Relaxed surfaces of Ga9As8N (P1)

Miller indices refer to the conventional cell with roughly a = 8.8 Å, b = 9.7 Å, c = 15.4 Å, alpha = 102.2°, beta = 93.1°, gamma = 111.5°. A slab's termination, or an adsorbate's site, needn't be the most stable one. Unless it was free, the lattice is the bulk crystal's, which may come from another functional.

A (10-2) slab (48 As, 54 Ga and 6 N atoms), relaxed in r2SCAN with the first 36 atoms held:
108
Lattice="9.577 0 0 -0.0195 20.3524 0 0 0 24.0112" pbc="T T F"
Ga 3.065 14.788 10.629
As 8.913 12.777 10.845
As 2.471 10.525 10.936
Ga 6.489 12.841 10.939
As 5.525 15.09 10.943
Ga 0.101 3.588 11.036
As 8.825 5.888 11.034
Ga 3.251 8.192 10.998
As 5.655 8.197 10.96
Ga 0.053 10.482 11.041
Ga 0.204 17.21 10.961
As 2.657 17.199 11.005
Ga 6.285 19.159 11.016
As 5.684 1.215 11.068
Ga 3.254 1.373 11.059
Ga 6.403 5.897 11.072
As 8.75 19.383 11.074
As 2.501 3.655 11.18
As 2.409 13.872 12.831
Ga 6.443 9.344 12.945
As 5.653 11.643 12.906
Ga -0.003 13.917 12.915
As 8.751 16.229 12.93
Ga 6.283 16.426 12.9
N 5.737 18.36 12.874
As 2.498 0.207 13.043
Ga 6.572 2.46 12.997
As 2.486 6.944 13
Ga 0.075 7.029 12.996
As 8.856 9.312 13.018
Ga 3.225 11.59 12.96
Ga 3.705 18.381 12.993
As 9.011 2.407 13.059
As 5.619 4.688 13.054
Ga 9.574 0.007 13.195
Ga 3.18 4.581 13.382
As 8.884 6.059 6.739
As 5.656 8.36 6.739
As 2.59 3.785 6.839
As 2.438 10.857 6.78
As 5.734 1.171 6.906
As 2.812 17.198 6.927
As 8.76 19.489 6.924
As 5.815 15.102 6.953
Ga 0.263 3.95 7.428
Ga 6.577 6.219 7.436
Ga 3.362 8.668 7.438
Ga 3.454 1.641 7.503
Ga 0.486 17.569 7.513
Ga 0.166 11.051 7.553
N 8.979 12.761 7.56
Ga 7.141 13.154 7.648
Ga 3.468 14.992 7.714
Ga 6.506 19.428 7.89
Ga 0.375 13.836 8.846
Ga 9.533 7.032 8.92
Ga 6.33 9.362 8.9
As 5.625 11.712 8.927
Ga 3.14 11.928 8.899
Ga 0.053 0.124 9.023
Ga 6.422 2.332 8.975
As 8.868 2.446 9.032
Ga 3.221 4.752 9.038
As 2.396 7.074 8.996
As 8.763 9.368 9.001
N 2.437 13.843 8.968
As 8.921 16.072 8.977
Ga 6.385 16.358 9.025
Ga 3.663 18.251 9.027
As 2.523 0.11 9.078
As 5.649 4.688 9.059
N 5.699 18.272 9.262
Ga 6.613 19.305 14.558
N 8.726 19.419 14.731
As 5.611 1.25 14.859
As 8.845 12.758 14.95
Ga 3.186 15.004 14.93
As 5.621 15.082 14.873
As 2.45 17.323 14.856
Ga 9.509 17.556 14.882
Ga 3.113 1.594 15.006
N 2.469 3.547 14.955
As 8.925 5.77 14.999
As 5.7 8.109 14.969
As 2.489 10.388 14.981
Ga 6.415 12.753 14.975
Ga 0.42 3.52 15.055
Ga 6.466 5.755 15.101
Ga 3.253 8.047 15.068
Ga 0.054 10.436 15.091
Ga 9.564 0.222 16.114
Ga 3.303 4.712 16.304
Ga 6.724 2.694 16.403
Ga 3.559 18.799 16.373
Ga 6.704 9.635 16.548
Ga 3.502 11.917 16.531
Ga 0.324 14.312 16.458
Ga 6.713 16.482 16.478
Ga 0.301 7.316 16.562
As 5.918 18.68 16.874
As 2.278 0.364 16.999
As 9.003 2.375 17.047
As 5.577 4.661 17.145
As 2.603 14.057 17.142
As 9.031 16.482 17.079
As 2.58 6.881 17.154
As 5.805 11.79 17.177
As 8.993 9.443 17.267

A (10-2) slab (48 As, 54 Ga and 6 N atoms), relaxed in r2SCAN with the first 36 atoms held:
108
Lattice="9.577 0 0 -0.0195 20.3524 0 0 0 24.4779" pbc="T T F"
As 5.604 8.233 11.096
N 8.931 12.721 11.138
Ga 0.061 3.705 11.209
Ga 6.419 5.951 11.225
As 8.848 6.004 11.171
Ga 3.191 8.278 11.18
As 2.368 10.59 11.194
Ga 9.478 10.787 11.164
As 5.681 1.305 11.265
Ga 3.269 1.391 11.261
As 2.473 3.673 11.283
Ga 6.899 12.742 11.258
As 5.672 14.921 11.308
As 2.609 17.12 11.324
Ga 0.17 17.173 11.261
As 8.794 19.401 11.319
Ga 3.172 14.721 11.459
Ga 6.355 19.294 11.647
Ga 0.252 13.705 12.831
Ga 6.383 9.408 13.101
As 8.804 9.452 13.133
As 5.627 11.722 13.105
Ga 3.13 11.929 13.102
N 2.364 13.804 13.067
As 2.579 0.159 13.217
Ga 6.462 2.438 13.233
As 8.891 2.477 13.173
As 5.677 4.747 13.209
Ga 0.002 7.119 13.175
As 2.422 7.074 13.151
As 8.877 16.009 13.156
Ga 6.378 16.374 13.186
Ga 3.665 18.301 13.214
Ga 0.135 0.181 13.257
Ga 3.266 4.803 13.283
N 5.697 18.303 13.309
As 8.747 6.239 6.942
As 5.678 1.467 6.991
As 2.471 3.828 6.997
As 2.69 10.706 6.976
As 5.945 15.032 7.004
As 2.635 17.283 6.985
As 8.916 19.51 7.024
Ga 0.132 4.08 7.598
Ga 3.361 1.671 7.675
Ga 6.445 6.528 7.723
N 5.544 8.184 7.672
Ga 3.695 8.549 7.685
Ga 0.324 11.022 7.73
Ga 7.086 12.99 7.75
Ga 3.594 15.177 7.691
Ga 0.32 17.392 7.689
Ga 6.628 19.74 7.758
N 8.932 12.636 7.865
Ga 6.387 9.285 9.008
Ga 6.392 2.456 9.138
Ga 0.02 7.128 9.087
Ga 9.54 0.172 9.202
As 8.812 2.522 9.215
Ga 3.177 4.76 9.186
As 5.596 4.787 9.214
As 2.438 7.09 9.16
As 8.806 9.419 9.17
Ga 3.354 11.594 9.177
Ga 6.408 16.028 9.228
Ga 3.255 18.21 9.196
As 2.403 0.163 9.305
As 5.802 11.619 9.258
As 2.426 13.798 9.338
As 8.857 15.946 9.325
Ga 9.552 13.592 9.409
As 5.661 18.322 9.456
Ga 3.003 14.706 14.783
As 8.883 12.741 14.925
As 5.474 14.976 15.018
As 2.513 17.084 15.048
Ga 6.295 19.207 15.033
As 5.661 8.207 15.131
As 2.473 10.55 15.073
Ga 6.458 12.758 15.144
As 5.677 1.228 15.202
As 8.854 5.922 15.194
Ga 3.237 8.218 15.181
Ga 0.038 10.459 15.246
Ga 0.083 17.121 15.213
As 8.755 19.358 15.176
Ga 3.26 1.293 15.298
Ga 0.046 3.586 15.259
As 2.475 3.611 15.268
Ga 6.426 5.882 15.277
N 5.579 18.222 16.502
Ga 0.142 14.2 16.647
Ga 6.435 16.562 16.557
Ga 3.731 18.466 16.598
Ga 6.67 9.707 16.727
Ga 3.476 11.972 16.719
Ga 0.352 0.389 16.796
Ga 6.745 2.702 16.799
Ga 3.528 5.122 16.819
Ga 0.32 7.411 16.778
As 2.492 14.114 17.163
As 2.69 0.15 17.427
As 2.633 7.288 17.409
As 8.968 9.532 17.436
As 5.802 11.863 17.368
As 8.728 16.28 17.371
As 9.052 2.556 17.452
As 5.831 4.855 17.457

A (100) slab (48 As, 54 Ga and 6 N atoms), relaxed in r2SCAN with the first 49 atoms held:
108
Lattice="9.577 0 0 -3.208 14.8242 0 0 0 29.6227" pbc="T T F"
Ga 3.225 7.277 11.367
As 5.653 7.352 11.376
As 2.483 4.971 11.63
Ga 0.071 4.947 11.719
Ga 6.484 2.718 11.908
As 8.884 2.644 12.049
As 5.817 0.395 12.213
Ga 3.378 0.477 12.217
Ga 3.065 11.078 12.469
As -0.7 13.09 12.456
Ga 6.378 13.29 12.763
As 5.525 11.014 12.9
As 2.409 8.776 13.093
Ga -0.003 8.737 13.18
As -0.772 6.441 13.434
Ga 6.385 6.45 13.484
As 5.631 4.128 13.726
Ga 3.209 4.102 13.756
As 2.425 1.795 14.014
Ga -0.014 1.47 14.13
Ga 3.665 14.447 14.303
N 5.697 14.373 14.363
Ga 0.204 12.298 14.587
As 2.657 12.257 14.606
As -0.826 10.141 15.017
Ga 3.189 7.91 15.249
Ga 6.283 10.285 15.154
As 5.61 7.911 15.303
Ga 0.057 5.566 15.526
As 2.461 5.599 15.506
As 8.869 3.219 15.764
Ga 6.457 3.274 15.83
Ga 3.324 0.955 16.095
As 5.767 0.973 16.054
Ga 6.285 13.448 16.163
As -0.827 13.539 16.375
N 5.737 11.49 16.668
Ga 3.705 11.408 16.757
As 2.432 9.323 17.082
Ga -0.064 9.452 17.243
As -0.723 7.043 17.333
Ga 6.436 6.934 17.363
Ga 3.249 4.732 17.628
As 5.662 4.654 17.648
Ga 0.074 2.356 17.866
As 2.503 2.427 17.859
As 8.873 0.057 18.099
Ga 6.443 0.161 18.218
Ga -0.022 12.46 18.445
As -0.735 9.083 6.953
As 2.344 11.593 6.996
As 5.752 6.621 7.156
As 2.559 4.393 7.423
As 8.969 1.998 7.736
Ga 6.582 8.795 7.653
Ga 0.138 11.202 7.672
Ga 3.469 6.586 7.864
As 2.524 14.285 8.035
Ga 0.265 4.2 8.112
Ga 6.633 1.834 8.458
Ga 0.264 14.284 8.834
As 5.578 10.549 8.974
N -0.591 12.516 8.99
Ga 0.06 8.122 9.099
Ga 3.021 10.731 9.12
As 2.487 8.29 9.261
Ga -2.501 12.42 9.289
As -0.74 5.853 9.545
Ga 6.401 5.96 9.458
Ga 3.255 3.622 9.667
As 5.678 3.655 9.785
Ga 0.008 1.41 10.037
As 2.476 1.294 10.063
Ga 3.127 13.628 10.363
As 5.638 13.944 10.514
Ga 0.355 11.747 10.711
N 2.38 11.786 10.742
As -0.666 9.54 10.986
Ga 6.474 9.65 11.122
Ga 6.69 10.72 18.402
As 2.491 12.686 18.45
N -0.841 10.64 18.664
As 5.658 8.514 19.042
Ga 3.208 8.486 19.228
As 2.458 6.145 19.468
Ga 0.012 6.181 19.52
As -0.706 3.813 19.727
Ga 6.443 3.874 19.862
Ga 3.239 1.597 20.035
As 5.66 1.571 20.06
As -0.671 14.081 20.231
Ga 6.448 14.17 20.317
Ga -0.113 9.798 20.436
As 5.607 11.871 20.365
Ga 3.087 11.864 20.707
Ga 6.612 7.198 20.83
As 2.273 9.652 21.131
Ga 3.44 4.81 21.211
As -0.7 7.603 21.391
Ga 0.239 2.505 21.513
Ga 6.616 0.053 21.668
As 5.736 5.182 21.833
Ga 0.671 13.023 21.937
N 2.513 13.265 21.905
Ga -2.34 11.598 22.009
As 2.56 2.74 22.128
As 8.903 0.42 22.395
As -0.303 11.004 22.861

A (001) slab (48 As, 54 Ga and 6 N atoms), relaxed in r2SCAN with the first 44 atoms held:
108
Lattice="9.577 0 0 -3.1886 16.2665 0 0 0 28.6259" pbc="T T F"
Ga 3.097 4.55 11.47
Ga 6.291 12.683 11.47
As 5.561 4.353 11.591
As -0.822 12.487 11.591
N 2.508 6.465 12.123
N 5.702 14.598 12.123
Ga 0.476 6.535 12.187
Ga 3.67 14.668 12.187
As 5.803 0.582 12.647
As -0.58 8.715 12.647
Ga 3.364 0.59 12.729
Ga 6.558 8.724 12.729
As 2.476 2.843 13.17
As 5.67 10.976 13.17
Ga 0.046 2.74 13.29
Ga 3.24 10.874 13.29
As -0.629 4.999 13.779
Ga 6.504 4.956 13.767
Ga 0.121 13.089 13.767
As 2.565 13.133 13.779
Ga 3.167 6.975 13.99
Ga 6.361 15.108 13.99
As 5.605 7.137 14.295
As -0.778 15.271 14.295
As 8.87 1.071 14.85
As 2.487 9.204 14.85
Ga 6.47 1.222 14.902
Ga 0.087 9.355 14.902
Ga 3.254 3.408 15.41
Ga 6.448 11.541 15.41
As 5.683 3.424 15.479
As -0.7 11.558 15.479
Ga 0.061 5.556 16.022
As 2.472 5.612 15.958
Ga 3.255 13.689 16.022
As 5.667 13.746 15.958
Ga 6.389 7.728 16.54
Ga 0.006 15.861 16.54
As -0.765 7.761 16.561
As 2.429 15.894 16.561
Ga 0.058 1.733 17.079
As 2.469 1.825 17.091
Ga 3.252 9.866 17.079
As 5.664 9.958 17.091
As 2.996 1.858 6.912
As -0.599 3.211 7.255
As 2.741 10.31 7.513
Ga 0.704 1.273 7.564
As -0.558 13.128 7.684
As 5.506 4.924 7.753
Ga 6.721 2.885 8.092
Ga 0.47 10.952 8.157
As 2.558 7.907 8.251
Ga 3.416 3.905 8.35
As 5.947 15.457 8.369
Ga 6.77 12.955 8.545
Ga 6.9 9.826 8.581
Ga 3.971 1.082 8.924
Ga 3.63 15.899 8.937
Ga 0.303 7.948 8.988
N 5.934 1.353 9.131
N -0.562 9.664 9.178
Ga 0.442 3.836 9.488
Ga 3.783 11.607 9.462
N 5.658 12.08 9.746
N 2.305 4.096 9.798
Ga 6.386 5.924 9.921
Ga 0.235 13.905 9.933
As 2.716 13.902 9.941
As -0.669 5.974 10.022
As 5.666 8.181 10.476
As -0.576 16.125 10.55
Ga 3.2 7.887 10.746
Ga 6.434 15.982 10.798
As 8.953 2.114 11.047
Ga 6.489 2.156 10.982
Ga 0.048 10.298 10.962
As 2.53 10.263 11.139
As 8.792 3.942 17.662
As 2.52 12.106 17.724
Ga 0.124 12.162 17.666
Ga 6.36 3.856 17.799
As 5.62 6.145 18.223
Ga 3.201 6.089 18.295
Ga 6.352 14.167 18.27
As -0.786 14.328 18.269
As 8.649 0.165 18.674
Ga -0.022 8.259 18.838
As 2.417 8.348 18.793
Ga 6.15 0.3 18.918
As -0.877 10.54 19.231
Ga 3.292 2.537 19.336
Ga 6.207 10.63 19.441
Ga 0.256 4.975 19.579
As 5.698 2.528 19.692
Ga 3.301 12.853 19.956
Ga 6.614 7.182 20.131
As 2.532 4.69 20.182
As 5.724 12.865 20.198
Ga 0.27 15.32 20.206
Ga 0.633 0.632 20.311
Ga 3.472 9.32 20.723
As -0.669 6.862 20.754
As 2.534 15.009 20.799
Ga 0.679 10.941 20.897
As 5.753 9.066 21.335
As 2.602 1.011 21.374
As 2.659 11.267 21.96

A (1-11) slab (48 As, 54 Ga and 6 N atoms), relaxed in r2SCAN with the first 40 atoms held:
108
Lattice="10.3387 0 0 2.236 15.9788 0 0 0 27.4785" pbc="T T F"
As 5.229 7.981 11.196
Ga 5.224 0.558 11.345
As 7.551 14.102 11.295
Ga 9.918 13.475 11.586
As 7.418 4.63 11.769
Ga 7.432 7.065 11.768
As 9.782 11.061 11.821
Ga 1.862 10.354 12.131
As 9.64 1.355 12.163
Ga 9.658 3.835 12.192
Ga 1.518 0.556 12.63
As 1.567 7.953 12.604
As 3.718 14.097 12.623
Ga 3.821 7.179 13.002
As 3.766 4.73 13.054
Ga 6.038 13.418 13.084
As 5.941 11.034 13.174
As 5.951 1.424 13.523
Ga 5.962 3.877 13.55
Ga 8.249 10.337 13.593
As 8.193 7.933 13.934
As 10.444 14.215 13.885
Ga 8.196 0.647 13.962
As 10.414 4.788 14.33
Ga 10.475 7.277 14.547
As 2.321 11.001 14.503
Ga 2.299 13.423 14.484
As 2.279 1.466 14.761
Ga 2.269 3.902 14.779
As 4.454 7.98 15.225
Ga 4.614 10.409 15.231
Ga 4.482 0.64 15.283
As 6.698 14.169 15.292
As 6.732 4.816 15.687
Ga 8.969 13.43 15.67
Ga 6.76 7.283 15.845
As 8.861 10.991 15.828
As 8.962 1.503 16.09
Ga 8.957 3.927 16.061
Ga 11.093 9.999 16.193
As 3.652 0.955 6.658
As 5.968 7.988 7.12
As 3.909 11.669 7.294
As 8.058 4.457 7.539
As 8.219 13.78 7.465
Ga 4.037 2.965 7.71
Ga 5.562 0.089 7.923
As 10.175 1 8.036
Ga 5.766 10.248 8.047
As 10.449 10.959 8.057
Ga 7.798 6.808 8.18
As 2.22 7.958 8.449
Ga 2.097 0.299 8.584
Ga 9.953 3.39 8.621
Ga 10.241 13.215 8.703
As 4.379 13.643 8.785
Ga 4.454 7.259 8.948
Ga 2.39 10.383 8.943
As 4.548 4.667 9.203
Ga 6.702 12.976 9.31
Ga 6.835 3.728 9.545
As 6.817 1.237 9.633
N 6.666 11 9.603
Ga 8.639 10.359 9.75
Ga 9.057 0.107 10.039
As 8.91 7.901 10.002
N 11.242 14.044 10.197
Ga 11.253 7.16 10.334
As 0.782 4.645 10.365
Ga 2.783 13.108 10.569
N 3.059 11.086 10.742
As 2.962 1.269 10.79
Ga 2.984 3.748 10.91
Ga 5.066 10.478 10.962
N 11.014 7.993 16.362
Ga 0.89 0.735 16.633
As 3.109 14.232 16.634
Ga 2.596 7.339 16.737
As 2.962 4.888 16.872
N 5.307 11.028 17.045
Ga 5.3 13.129 17.099
As 5.172 1.624 17.451
Ga 5.22 4.129 17.492
N 7.48 8.088 17.511
Ga 7.217 10.176 17.512
Ga 9.525 7.487 17.795
As 9.706 14.35 17.827
Ga 7.442 0.824 17.935
As 9.667 4.99 18.108
Ga 3.885 10.325 18.171
As 1.63 11.199 18.25
Ga 11.966 13.683 18.51
Ga 3.525 0.391 18.74
Ga 6.223 7.158 18.675
Ga 1.603 4.243 18.764
As 1.497 1.719 18.927
As 3.892 8.043 18.919
Ga 7.967 13.257 19.081
As 5.727 14.042 19.406
Ga 8.004 3.891 19.453
Ga 10.254 10.13 19.572
As 5.914 5.03 19.722
Ga 1.947 6.576 19.81
As 7.965 10.932 19.754
Ga 10.019 0.463 20.103
As 7.916 1.627 20.231
As 10.192 7.849 20.163
As 2.303 14.237 20.717
